Relaxed structures from a DFT study of the reaction In (adatom) + Ga (top layer) → In (top layer) + Ga (adatom) (an adatom's exchange into the top layer) on clean GaSb(110)

They can include metastable forms and reference structures, such as a clean host or a free molecule. Learned potentials proposed many of the starting structures, and made any amorphous part.

A slab (Ga30H12InSb30, net moment 1 μB), relaxed in r2SCAN+rVV10 with the first 24 atoms held:
73
Lattice="12.9505 0 0 0 12.2098 0 0 0 25" pbc="T T F"
H 2.158 3.586 6
H 6.475 3.586 6
H 10.792 3.586 6
H 2.158 9.691 6
H 6.475 9.691 6
H 10.792 9.691 6
H 0 0.906 6.123
H 4.317 0.906 6.123
H 8.634 0.906 6.123
H 0 7.011 6.123
H 4.317 7.011 6.123
H 8.634 7.011 6.123
Ga 0 0 7.404
Ga 4.317 0 7.404
Ga 8.634 0 7.404
Sb 2.158 4.579 7.404
Sb 6.475 4.579 7.404
Sb 10.792 4.579 7.404
Ga 0 6.105 7.404
Ga 4.317 6.105 7.404
Ga 8.634 6.105 7.404
Sb 2.158 10.684 7.404
Sb 6.475 10.684 7.404
Sb 10.792 10.684 7.404
Ga 2.158 2.966 9.509
Ga 6.481 2.977 9.528
Ga 10.786 2.977 9.528
Ga 2.158 9.072 9.508
Ga 6.481 9.075 9.516
Ga 10.786 9.075 9.516
Sb 4.324 1.45 9.57
Sb 8.634 1.439 9.585
Sb 12.943 1.45 9.57
Sb 8.634 7.546 9.576
Sb 4.321 7.553 9.577
Sb 12.947 7.553 9.577
Sb 2.158 4.48 11.681
Sb 6.48 4.48 11.726
Sb 10.787 4.48 11.726
Ga 4.32 6.004 11.704
Ga 8.634 6.017 11.712
Ga 12.947 6.005 11.704
Sb 2.158 10.611 11.671
Sb 6.486 10.563 11.717
Sb 10.782 10.563 11.716
Ga 4.344 12.11 11.69
Ga 8.634 12.123 11.734
Ga 12.923 12.11 11.691
Sb 4.339 1.476 13.816
Sb 12.929 1.476 13.816
Ga 2.158 9.102 13.844
Sb 8.634 1.487 13.88
Ga 2.158 2.983 13.866
Sb 0.018 7.522 13.869
Sb 4.298 7.522 13.869
Sb 8.634 7.551 13.872
Ga 6.457 9.073 13.938
Ga 10.811 9.073 13.938
Ga 6.477 3.05 13.986
Ga 10.791 3.051 13.986
Ga 4.389 11.692 15.487
Ga 8.634 11.667 15.526
Ga 12.878 11.692 15.487
Ga 8.634 5.574 15.594
Ga 0.058 5.688 15.793
Ga 4.258 5.687 15.792
Sb 2.158 4.111 16.23
Sb 2.158 10.469 16.171
Sb 6.452 4.314 16.342
Sb 10.815 4.314 16.343
Sb 6.484 10.358 16.291
Sb 10.784 10.358 16.29
In 2.157 7.385 17.085

A slab (Ga30H12InSb30, net moment 1 μB), relaxed in r2SCAN+rVV10 with the first 24 atoms held:
73
Lattice="12.9505 0 0 0 12.2098 0 0 0 25" pbc="T T F"
H 2.158 3.586 6
H 6.475 3.586 6
H 10.792 3.586 6
H 2.158 9.691 6
H 6.475 9.691 6
H 10.792 9.691 6
H 0 0.906 6.123
H 4.317 0.906 6.123
H 8.634 0.906 6.123
H 0 7.011 6.123
H 4.317 7.011 6.123
H 8.634 7.011 6.123
Ga 0 0 7.404
Ga 4.317 0 7.404
Ga 8.634 0 7.404
Sb 2.158 4.579 7.404
Sb 6.475 4.579 7.404
Sb 10.792 4.579 7.404
Ga 0 6.105 7.404
Ga 4.317 6.105 7.404
Ga 8.634 6.105 7.404
Sb 2.158 10.684 7.404
Sb 6.475 10.684 7.404
Sb 10.792 10.684 7.404
Ga 2.158 2.975 9.519
Ga 6.474 2.972 9.519
Ga 10.793 2.972 9.519
Ga 2.158 9.073 9.517
Ga 6.475 9.076 9.517
Ga 10.792 9.076 9.517
Sb 0.002 1.449 9.574
Sb 4.314 1.449 9.574
Sb 8.634 1.447 9.577
Sb -0.001 7.549 9.578
Sb 4.317 7.549 9.578
Sb 8.634 7.552 9.569
Sb 2.158 4.476 11.715
Sb 6.477 4.48 11.707
Sb 10.79 4.48 11.707
Ga 0 6.009 11.711
Ga 4.317 6.009 11.711
Ga 8.634 6.013 11.694
Sb 2.158 10.574 11.708
Sb 6.468 10.588 11.703
Sb 10.8 10.588 11.703
Ga 0.008 12.117 11.7
Ga 4.309 12.117 11.7
Ga 8.634 12.112 11.704
Sb 8.634 7.58 13.806
Sb 8.634 1.448 13.858
Sb 4.318 1.454 13.852
Sb 12.949 1.454 13.852
Ga 2.158 2.992 13.934
Ga 6.484 2.991 13.917
Ga 10.783 2.991 13.917
Sb 4.324 7.561 13.86
Sb 12.943 7.562 13.86
Ga 2.158 9.096 13.934
Ga 6.483 9.113 13.923
Ga 10.784 9.113 13.923
Ga -0.001 11.66 15.529
Ga 4.318 11.66 15.529
Ga 8.633 11.658 15.541
Ga 0.015 5.581 15.574
Ga 4.302 5.581 15.574
Ga 8.634 5.897 15.772
Sb 6.504 4.305 16.225
Sb 10.764 4.305 16.225
Sb 2.158 4.254 16.299
Sb 2.158 10.371 16.285
Sb 6.474 10.365 16.286
Sb 10.794 10.365 16.286
In 8.633 5.199 18.515

A slab (Ga30H12InSb30, net moment 1 μB), relaxed in r2SCAN+rVV10 with the first 24 atoms held:
73
Lattice="12.9505 0 0 0 12.2098 0 0 0 25" pbc="T T F"
H 2.158 3.586 6
H 6.475 3.586 6
H 10.792 3.586 6
H 2.158 9.691 6
H 6.475 9.691 6
H 10.792 9.691 6
H 0 0.906 6.123
H 4.317 0.906 6.123
H 8.634 0.906 6.123
H 0 7.011 6.123
H 4.317 7.011 6.123
H 8.634 7.011 6.123
Ga 0 0 7.404
Ga 4.317 0 7.404
Ga 8.634 0 7.404
Sb 2.158 4.579 7.404
Sb 6.475 4.579 7.404
Sb 10.792 4.579 7.404
Ga 0 6.105 7.404
Ga 4.317 6.105 7.404
Ga 8.634 6.105 7.404
Sb 2.158 10.684 7.404
Sb 6.475 10.684 7.404
Sb 10.792 10.684 7.404
Ga 2.16 2.978 9.523
Ga 6.467 2.972 9.521
Ga 10.801 2.969 9.519
Ga 2.16 9.077 9.52
Ga 6.474 9.073 9.512
Ga 10.792 9.072 9.511
Sb 0.008 1.445 9.577
Sb 4.312 1.445 9.577
Sb 8.634 1.458 9.566
Sb 4.315 7.547 9.582
Sb 8.633 7.55 9.566
Sb 0.004 7.55 9.58
Sb 2.159 4.461 11.729
Sb 6.466 4.47 11.712
Sb 10.803 4.467 11.709
Ga 0.003 6.005 11.709
Ga 4.313 6.006 11.715
Ga 8.636 5.978 11.667
Sb 2.16 10.582 11.715
Sb 6.48 10.599 11.687
Sb 10.79 10.597 11.689
Ga 0.002 12.118 11.711
Ga 4.317 12.119 11.712
Ga 8.635 12.142 11.701
Sb 8.634 1.534 13.828
Sb 8.632 7.486 13.809
Sb 4.344 1.457 13.87
Sb 12.923 1.454 13.869
Sb 4.329 7.553 13.866
Sb 12.937 7.553 13.861
Ga 2.156 9.072 13.914
Ga 6.516 9.063 13.852
Ga 10.748 9.061 13.855
Ga 2.157 2.969 13.959
Ga 6.473 3.076 13.993
Ga 10.794 3.073 13.991
Ga 0.047 11.635 15.521
Ga 4.275 11.635 15.518
Ga 8.636 11.739 15.476
Ga 4.333 5.556 15.568
Ga 12.94 5.556 15.563
Ga 8.637 5.901 15.939
Sb 6.519 10.379 16.199
Sb 10.751 10.382 16.202
Sb 2.16 4.267 16.286
Sb 6.511 4.334 16.33
Sb 10.762 4.333 16.328
Sb 2.161 10.304 16.305
In 8.633 8.247 17.521

A slab (Ga30H12InSb30, net moment 1 μB), relaxed in r2SCAN+rVV10 with the first 24 atoms held:
73
Lattice="12.9505 0 0 0 12.2098 0 0 0 25" pbc="T T F"
H 2.158 3.586 6
H 6.475 3.586 6
H 10.792 3.586 6
H 2.158 9.691 6
H 6.475 9.691 6
H 10.792 9.691 6
H 0 0.906 6.123
H 4.317 0.906 6.123
H 8.634 0.906 6.123
H 0 7.011 6.123
H 4.317 7.011 6.123
H 8.634 7.011 6.123
Ga 0 0 7.404
Ga 4.317 0 7.404
Ga 8.634 0 7.404
Sb 2.158 4.579 7.404
Sb 6.475 4.579 7.404
Sb 10.792 4.579 7.404
Ga 0 6.105 7.404
Ga 4.317 6.105 7.404
Ga 8.634 6.105 7.404
Sb 2.158 10.684 7.404
Sb 6.475 10.684 7.404
Sb 10.792 10.684 7.404
Ga 2.165 2.972 9.517
Ga 6.476 2.983 9.528
Ga 10.784 2.972 9.526
Ga 2.159 9.067 9.51
Ga 6.476 9.079 9.522
Ga 10.79 9.075 9.516
Sb 8.626 1.449 9.576
Sb 0.002 1.458 9.566
Sb 4.321 1.451 9.57
Sb 4.321 7.547 9.579
Sb 8.632 7.548 9.576
Sb 12.948 7.544 9.576
Sb 2.176 4.453 11.72
Sb 6.477 4.467 11.737
Sb 10.773 4.455 11.735
Ga 0 5.944 11.66
Ga 4.321 6.003 11.709
Ga 8.631 6.014 11.71
Sb 2.161 10.586 11.686
Sb 6.47 10.597 11.706
Sb 10.793 10.619 11.679
Ga 0.012 12.131 11.691
Ga 4.31 12.124 11.696
Ga 8.627 12.14 11.719
Sb 0.011 1.491 13.829
Sb 12.941 7.484 13.794
Sb 8.641 7.604 13.822
Ga 10.836 9.088 13.841
Sb 4.293 1.437 13.86
Sb 8.65 1.463 13.887
Sb 4.318 7.544 13.863
Ga 2.126 9.05 13.855
Ga 6.466 9.101 13.91
Ga 2.164 3.044 13.997
Ga 6.457 2.972 13.968
Ga 10.81 3.039 14.014
Ga 4.357 11.604 15.512
Ga 8.596 11.609 15.513
Ga 0.007 11.703 15.495
Ga 4.282 5.552 15.568
In 8.636 5.532 15.689
Ga 0.016 5.843 15.947
Sb 2.108 10.33 16.228
Sb 10.85 10.338 16.227
Sb 2.134 4.311 16.333
Sb 6.477 10.292 16.313
Sb 6.324 4.146 16.363
Sb 10.954 4.195 16.402
Ga 0.006 8.251 16.852
